Relaxed structures: Fm-3m AgBr(100) on Fm-3m BaSe(100)

5 cells of AgBr(100) on 4 of BaSe(100), with [031] along [011]; the film is strained by +3.0% and +3.0% in the plane and −2.5% along its normal. The learned potential PET-MAD placed the film on the substrate, for up to three pairs of terminations. DFT then relaxed up to 6 Å on each side of the interface, with the rest of the substrate held and the rest of the film rigid, and the same atoms of each slab alone.

The interface (40 Ag, 24 Ba, 40 Br and 24 Se atoms), relaxed in r2SCAN+rVV10:
128
Lattice="9.3468 0 0 0 9.3468 0 0 0 53.76" pbc="T T F"
Se 0.002 0.005 7.249
Se 4.675 0.005 7.249
Se 0.002 4.679 7.249
Se 4.675 4.679 7.249
Ba 2.339 2.341 7.271
Ba 7.012 2.341 7.271
Ba 2.339 7.014 7.271
Ba 7.012 7.014 7.271
Ba 0.003 0.005 10.501
Ba 4.677 0.005 10.501
Se 2.338 2.343 10.507
Se 7.012 2.343 10.507
Ba 0.003 4.679 10.501
Ba 4.677 4.679 10.501
Se 2.338 7.017 10.507
Se 7.012 7.017 10.507
Se 0 0 13.821
Se 4.673 0 13.821
Ba 2.337 2.337 13.821
Ba 7.01 2.337 13.821
Se 0 4.673 13.821
Se 4.673 4.673 13.821
Ba 2.337 7.01 13.821
Ba 7.01 7.01 13.821
Ba 0 0 17.126
Ba 4.673 0 17.126
Se 2.337 2.337 17.126
Se 7.01 2.337 17.126
Ba 0 4.673 17.126
Ba 4.673 4.673 17.126
Se 2.337 7.01 17.126
Se 7.01 7.01 17.126
Ba 2.331 2.321 20.411
Ba 7.014 2.326 20.41
Se 4.67 4.666 20.354
Ba 2.326 7.007 20.409
Ba 7.012 7.009 20.409
Se 9.345 4.664 20.479
Se 4.672 9.338 20.48
Se 9.343 9.341 20.53
Se 2.408 2.325 23.625
Se 6.994 2.398 23.624
Ba 4.667 4.661 23.556
Se 2.333 6.93 23.617
Se 6.939 6.985 23.619
Ba 9.344 4.654 23.902
Ba 4.674 9.329 23.904
Ba 9.336 9.34 23.878
Ag 2.96 2.498 26.199
Ag 6.815 2.933 26.203
Ag 2.529 6.359 26.179
Ag 6.389 6.783 26.188
Br 6.584 0.207 26.771
Br 0.244 2.732 26.778
Br 4.663 4.655 26.839
Br 9.102 6.503 26.787
Br 2.815 9.064 26.795
Ag 0.037 9.275 27.157
Br 3.622 1.962 29.54
Br 7.338 3.611 29.529
Br 5.688 7.336 29.542
Ag 6.318 0.836 29.567
Ag 0.838 2.971 29.576
Br 1.962 5.678 29.554
Ag 8.45 6.315 29.58
Ag 2.964 8.454 29.59
Ag 4.65 4.65 29.674
Br 9.311 9.332 29.767
Br 6.526 0.904 32.388
Ag 3.722 1.839 32.388
Br 0.918 2.774 32.388
Ag 7.461 3.708 32.388
Br 4.657 4.643 32.388
Ag 1.853 5.578 32.388
Br 8.396 6.513 32.388
Ag 5.592 7.447 32.388
Br 2.788 8.382 32.388
Ag 9.331 9.317 32.388
Ag 6.526 0.904 35.186
Br 3.722 1.839 35.186
Ag 0.918 2.774 35.186
Br 7.461 3.708 35.186
Ag 4.657 4.643 35.186
Br 1.853 5.578 35.186
Ag 8.396 6.513 35.186
Br 5.592 7.447 35.186
Ag 2.788 8.382 35.186
Br 9.331 9.317 35.186
Br 6.526 0.904 37.985
Ag 3.722 1.839 37.985
Br 0.918 2.774 37.985
Ag 7.461 3.708 37.985
Br 4.657 4.643 37.985
Ag 1.853 5.578 37.985
Br 8.396 6.513 37.985
Ag 5.592 7.447 37.985
Br 2.788 8.382 37.985
Ag 9.331 9.317 37.985
Ag 6.526 0.904 40.783
Br 3.722 1.839 40.783
Ag 0.918 2.774 40.783
Br 7.461 3.708 40.783
Ag 4.657 4.643 40.783
Br 1.853 5.578 40.783
Ag 8.396 6.513 40.783
Br 5.592 7.447 40.783
Ag 2.788 8.382 40.783
Br 9.331 9.317 40.783
Br 6.537 0.912 43.53
Br 0.929 2.782 43.53
Br 4.668 4.651 43.53
Br 8.406 6.52 43.53
Br 2.798 8.39 43.53
Ag 3.739 1.851 43.694
Ag 7.478 3.721 43.694
Ag 1.869 5.59 43.694
Ag 5.608 7.459 43.694
Ag 0 9.329 43.694
Ag 6.531 0.907 46.265
Ag 0.923 2.777 46.265
Ag 4.662 4.646 46.265
Ag 8.4 6.516 46.265
Ag 2.792 8.385 46.265
Br 3.725 1.842 46.5
Br 7.464 3.711 46.5
Br 1.856 5.581 46.5
Br 5.594 7.45 46.5
Br 9.333 9.319 46.5

The strained slab of Fm-3m AgBr(100) alone (40 Ag and 40 Br atoms), relaxed in r2SCAN+rVV10:
80
Lattice="9.3468 0 0 0 9.3468 0 0 0 33.6" pbc="T T F"
Br 0.454 2.783 6.892
Br 4.753 4.908 6.866
Br 2.737 8.752 6.897
Br 8.033 6.587 6.959
Ag 9.125 0.088 7.104
Br 6.494 0.887 7.052
Ag 7.186 3.703 7.121
Ag 5.307 7.698 7.141
Ag 2.847 3.359 7.825
Ag 1.111 6.98 7.882
Ag 6.513 0.899 9.807
Ag 0.786 2.686 9.786
Ag 4.717 4.662 9.769
Ag 8.243 6.504 9.807
Ag 2.816 8.475 9.766
Br 3.753 1.819 9.893
Br 7.44 3.738 9.928
Br 1.88 5.416 9.891
Br 5.491 7.437 9.934
Br 9.334 9.273 9.93
Br 6.513 0.893 12.659
Ag 3.709 1.828 12.659
Br 0.905 2.763 12.659
Ag 7.448 3.697 12.659
Br 4.644 4.632 12.659
Ag 1.84 5.567 12.659
Br 8.383 6.501 12.659
Ag 5.579 7.436 12.659
Br 2.774 8.371 12.659
Ag 9.317 9.305 12.659
Ag 6.513 0.893 15.458
Br 3.709 1.828 15.458
Ag 0.905 2.763 15.458
Br 7.448 3.697 15.458
Ag 4.644 4.632 15.458
Br 1.84 5.567 15.458
Ag 8.383 6.501 15.458
Br 5.579 7.436 15.458
Ag 2.774 8.371 15.458
Br 9.317 9.305 15.458
Br 6.513 0.893 18.256
Ag 3.709 1.828 18.256
Br 0.905 2.763 18.256
Ag 7.448 3.697 18.256
Br 4.644 4.632 18.256
Ag 1.84 5.567 18.256
Br 8.383 6.501 18.256
Ag 5.579 7.436 18.256
Br 2.774 8.371 18.256
Ag 9.317 9.305 18.256
Ag 6.513 0.893 21.055
Br 3.709 1.828 21.055
Ag 0.905 2.763 21.055
Br 7.448 3.697 21.055
Ag 4.644 4.632 21.055
Br 1.84 5.567 21.055
Ag 8.383 6.501 21.055
Br 5.579 7.436 21.055
Ag 2.774 8.371 21.055
Br 9.317 9.305 21.055
Br 6.524 0.901 23.801
Br 0.915 2.77 23.801
Br 4.654 4.64 23.801
Br 8.393 6.509 23.801
Br 2.785 8.379 23.801
Ag 3.725 1.84 23.965
Ag 7.464 3.709 23.965
Ag 1.856 5.579 23.965
Ag 5.595 7.448 23.965
Ag 9.334 9.317 23.965
Ag 6.518 0.896 26.536
Ag 0.91 2.766 26.536
Ag 4.649 4.635 26.536
Ag 8.387 6.504 26.536
Ag 2.779 8.374 26.536
Br 3.712 1.831 26.772
Br 7.45 3.7 26.772
Br 1.842 5.569 26.772
Br 5.581 7.439 26.772
Br 9.32 9.308 26.772
